Relaxed structures: Pnma GeS(100) on C2/c Nb2O5(100)

5 cells of GeS(100) on 3 of Nb2O5(100), with [011] along [001]; the film is strained by +4.7% and −2.6% in the plane and −0.4% along its normal. The learned potential PET-MAD placed the film on the substrate, for up to three pairs of terminations. DFT then relaxed up to 6 Å on each side of the interface, with the rest of the substrate held and the rest of the film rigid, and the same atoms of each slab alone.

The interface (50 Ge, 36 Nb, 90 O and 50 S atoms), relaxed in r2SCAN+rVV10:
226
Lattice="0 5.5447 0 -14.6041 0 0 0 0 57.6" pbc="T T F"
O -9.876 2.349 6.945
O -5.008 2.349 6.945
O -0.14 2.349 6.945
O -14.463 5.122 6.949
O -9.595 5.122 6.949
O -4.726 5.122 6.949
Nb -10.822 0.767 7.747
Nb -5.954 0.767 7.747
Nb -1.086 0.767 7.747
O -12.273 2.125 7.731
O -7.405 2.125 7.731
O -2.537 2.125 7.731
Nb -13.527 3.539 7.746
Nb -8.659 3.539 7.746
Nb -3.791 3.539 7.746
O -12.067 4.896 7.728
O -7.199 4.896 7.728
O -2.331 4.896 7.728
O -10.251 0.87 9.537
O -5.383 0.87 9.537
O -0.515 0.87 9.537
O -14.091 3.641 9.538
O -9.223 3.641 9.538
O -4.355 3.641 9.538
O -12.452 0.005 10.874
O -7.584 0.005 10.874
O -2.716 0.005 10.874
O -11.89 2.777 10.874
O -7.022 2.777 10.874
O -2.154 2.777 10.874
Nb -10.919 1.32 11.275
Nb -6.051 1.32 11.275
Nb -1.183 1.32 11.275
Nb -13.42 4.093 11.275
Nb -8.552 4.093 11.275
Nb -3.684 4.093 11.275
O -14.252 2.2 12.081
O -9.384 2.2 12.081
O -4.516 2.2 12.081
O -10.088 4.972 12.081
O -5.22 4.972 12.081
O -0.352 4.972 12.081
O -11.818 1.142 13.173
O -6.95 1.142 13.173
O -2.082 1.142 13.173
O -12.522 3.915 13.173
O -7.654 3.915 13.173
O -2.786 3.915 13.173
Nb -13.345 2.033 13.988
Nb -8.477 2.033 13.988
Nb -3.609 2.033 13.988
Nb -10.995 4.805 13.988
Nb -6.127 4.805 13.988
Nb -1.259 4.805 13.988
O -14.328 0.571 14.37
O -9.46 0.571 14.37
O -4.592 0.571 14.37
O -10.012 3.344 14.37
O -5.144 3.344 14.37
O -0.276 3.344 14.37
O -12.656 2.5 15.71
O -7.788 2.5 15.71
O -2.92 2.5 15.71
O -11.684 5.272 15.71
O -6.816 5.272 15.71
O -1.948 5.272 15.71
O -10.012 1.657 17.049
O -5.144 1.657 17.049
O -0.276 1.657 17.049
O -14.328 4.429 17.049
O -9.46 4.429 17.049
O -4.592 4.429 17.049
Nb -10.995 0.195 17.431
Nb -6.127 0.195 17.431
Nb -1.259 0.195 17.431
Nb -13.345 2.967 17.431
Nb -8.477 2.967 17.431
Nb -3.609 2.967 17.431
O -12.522 1.086 18.247
O -7.654 1.086 18.247
O -2.786 1.086 18.247
O -11.818 3.858 18.247
O -6.95 3.858 18.247
O -2.082 3.858 18.247
O -10.088 0.026 19.339
O -5.221 0.036 19.332
O -9.384 2.819 19.338
O -4.519 2.802 19.332
O -0.357 0.028 19.368
O -14.248 2.798 19.363
Nb -8.554 0.919 20.11
Nb -3.676 0.917 20.142
Nb -6.047 3.69 20.127
Nb -13.43 0.93 20.177
Nb -10.916 3.703 20.183
Nb -1.171 3.696 20.181
O -11.883 2.232 20.548
O -7.014 2.231 20.549
O -2.151 2.218 20.527
O -12.451 4.998 20.529
O -7.595 5.002 20.544
O -2.716 4.994 20.551
O -9.29 1.438 21.806
O -5.342 4.203 21.835
O -4.343 1.422 21.86
O -10.317 4.186 21.94
O -14.001 1.318 21.95
O -0.569 4.038 21.952
O -7.05 0.461 23.412
O -7.59 3.246 23.44
O -2.377 0.105 23.512
Nb -8.573 1.609 23.523
Nb -6.021 4.36 23.579
Nb -3.885 1.505 23.684
O -12.332 3.013 23.659
Nb -1.184 4.277 23.748
Nb -13.404 1.515 23.756
Nb -10.73 4.324 23.789
O -12.01 0.199 23.937
O -2.612 2.856 23.907
O -5.231 2.685 24.265
O -9.406 5.54 24.309
O -9.903 2.694 24.436
O -4.716 5.441 24.447
O -14.495 5.373 24.453
O -0.207 2.511 24.603
Ge -1.097 1.614 26.257
Ge -6.923 5.489 26.808
S -13.32 1.354 26.928
Ge -10.177 1.971 26.886
Ge -4.098 3.551 26.944
S -1.652 3.869 26.94
Ge -13.118 4.424 26.853
S -7.639 2.201 26.957
S -10.654 4.371 26.974
S -4.603 0.307 27.336
S -7.644 5.016 29.045
S -1.681 0.932 29.168
S -13.397 4.138 29.214
S -10.541 1.689 29.264
Ge -7.071 2.717 29.326
S -4.614 3.066 29.257
Ge -10.101 4.871 29.346
Ge -13.032 1.731 29.372
Ge -1.277 4.177 29.388
Ge -4.027 0.753 29.655
Ge -6.364 0.844 32.071
Ge -0.522 1.953 32.071
Ge -9.284 3.062 32.071
Ge -3.443 4.17 32.071
Ge -12.205 5.279 32.071
S -8.825 0.722 32.373
S -2.983 1.831 32.373
S -11.746 2.939 32.373
S -5.904 4.048 32.373
S -0.062 5.157 32.373
S -11.743 0.166 34.42
S -5.902 1.275 34.42
S -0.06 2.384 34.42
S -8.822 3.493 34.42
S -2.981 4.602 34.42
Ge -9.283 0.287 34.723
Ge -3.441 1.396 34.723
Ge -12.204 2.505 34.723
Ge -6.362 3.614 34.723
Ge -0.521 4.723 34.723
Ge -7.079 0.061 37.311
Ge -1.237 1.17 37.311
Ge -10 2.279 37.311
Ge -4.158 3.388 37.311
Ge -12.921 4.497 37.311
S -4.619 0.185 37.61
S -13.381 1.294 37.61
S -7.539 2.403 37.61
S -1.698 3.512 37.61
S -10.46 4.621 37.61
S -1.694 0.738 39.658
S -10.457 1.847 39.658
S -4.615 2.956 39.658
S -13.378 4.065 39.658
S -7.536 5.174 39.658
Ge -4.157 0.616 39.958
Ge -12.919 1.725 39.958
Ge -7.078 2.834 39.958
Ge -1.236 3.943 39.958
Ge -9.999 5.052 39.958
Ge -6.364 0.844 42.545
Ge -0.522 1.953 42.545
Ge -9.284 3.062 42.545
Ge -3.443 4.17 42.545
Ge -12.205 5.279 42.545
S -8.825 0.722 42.847
S -2.983 1.831 42.847
S -11.746 2.939 42.847
S -5.904 4.048 42.847
S -0.062 5.157 42.847
S -11.743 0.166 44.894
S -5.902 1.275 44.894
S -0.06 2.384 44.894
S -8.822 3.493 44.894
S -2.981 4.602 44.894
Ge -9.283 0.287 45.197
Ge -3.441 1.396 45.197
Ge -12.204 2.505 45.197
Ge -6.362 3.614 45.197
Ge -0.521 4.723 45.197
Ge -7.202 0.011 47.883
Ge -1.36 1.12 47.883
Ge -10.123 2.229 47.883
Ge -4.281 3.338 47.883
Ge -13.043 4.447 47.883
S -4.738 0.135 48.184
S -13.5 1.244 48.184
S -7.658 2.353 48.184
S -1.817 3.462 48.184
S -10.579 4.571 48.184
S -1.828 0.681 50.203
S -10.591 1.79 50.203
S -4.749 2.898 50.203
S -13.512 4.008 50.203
S -7.67 5.116 50.203
Ge -4.283 0.544 50.511
Ge -13.045 1.653 50.511
Ge -7.204 2.762 50.511
Ge -1.362 3.871 50.511
Ge -10.125 4.98 50.511

The strained slab of Pnma GeS(100) alone (50 Ge and 50 S atoms), relaxed in r2SCAN+rVV10:
100
Lattice="0 5.5447 0 -14.6041 0 0 0 0 38.4" pbc="T T F"
Ge -7.178 0.036 7.357
Ge -1.337 1.143 7.356
Ge -10.099 2.253 7.355
Ge -4.257 3.362 7.357
Ge -13.02 4.471 7.359
S -4.735 0.168 7.648
S -13.498 1.277 7.649
S -7.656 2.387 7.649
S -1.814 3.494 7.65
S -10.577 4.604 7.648
S -1.799 0.73 9.68
S -10.561 1.84 9.679
S -4.72 2.948 9.68
S -13.483 4.058 9.682
S -7.64 5.167 9.681
Ge -4.252 0.602 9.979
Ge -13.015 1.712 9.98
Ge -7.174 2.821 9.981
Ge -1.333 3.929 9.981
Ge -10.094 5.039 9.979
Ge -6.357 0.87 12.638
Ge -0.515 1.978 12.638
Ge -9.278 3.087 12.638
Ge -3.436 4.196 12.638
Ge -12.198 5.305 12.638
S -8.818 0.747 12.94
S -2.976 1.856 12.94
S -11.739 2.965 12.94
S -5.897 4.074 12.94
S -0.056 5.183 12.94
S -11.737 0.192 14.987
S -5.895 1.301 14.987
S -0.053 2.41 14.987
S -8.816 3.519 14.987
S -2.974 4.628 14.987
Ge -9.276 0.313 15.29
Ge -3.435 1.422 15.29
Ge -12.197 2.531 15.29
Ge -6.356 3.64 15.29
Ge -0.514 4.749 15.29
Ge -7.072 0.087 17.878
Ge -1.231 1.196 17.878
Ge -9.993 2.305 17.878
Ge -4.152 3.414 17.878
Ge -12.914 4.523 17.878
S -4.612 0.211 18.176
S -13.374 1.32 18.176
S -7.533 2.429 18.176
S -1.691 3.538 18.176
S -10.454 4.646 18.176
S -1.688 0.764 20.225
S -10.45 1.873 20.225
S -4.608 2.982 20.225
S -13.371 4.091 20.225
S -7.529 5.2 20.225
Ge -4.15 0.642 20.525
Ge -12.913 1.751 20.525
Ge -7.071 2.86 20.525
Ge -1.229 3.969 20.525
Ge -9.992 5.078 20.525
Ge -6.357 0.87 23.111
Ge -0.515 1.978 23.111
Ge -9.278 3.087 23.111
Ge -3.436 4.196 23.111
Ge -12.198 5.305 23.111
S -8.818 0.747 23.413
S -2.976 1.856 23.413
S -11.739 2.965 23.413
S -5.897 4.074 23.413
S -0.056 5.183 23.413
S -11.737 0.192 25.461
S -5.895 1.301 25.461
S -0.053 2.41 25.461
S -8.816 3.519 25.461
S -2.974 4.628 25.461
Ge -9.276 0.313 25.763
Ge -3.435 1.422 25.763
Ge -12.197 2.531 25.763
Ge -6.356 3.64 25.763
Ge -0.514 4.749 25.763
Ge -7.195 0.037 28.449
Ge -1.353 1.146 28.449
Ge -10.116 2.255 28.449
Ge -4.274 3.364 28.449
Ge -13.037 4.473 28.449
S -4.731 0.161 28.75
S -13.493 1.27 28.75
S -7.652 2.379 28.75
S -1.81 3.488 28.75
S -10.572 4.597 28.75
S -1.822 0.707 30.769
S -10.584 1.815 30.769
S -4.742 2.924 30.769
S -13.505 4.033 30.769
S -7.663 5.142 30.769
Ge -4.276 0.57 31.077
Ge -13.039 1.679 31.077
Ge -7.197 2.788 31.077
Ge -1.355 3.897 31.077
Ge -10.118 5.006 31.077
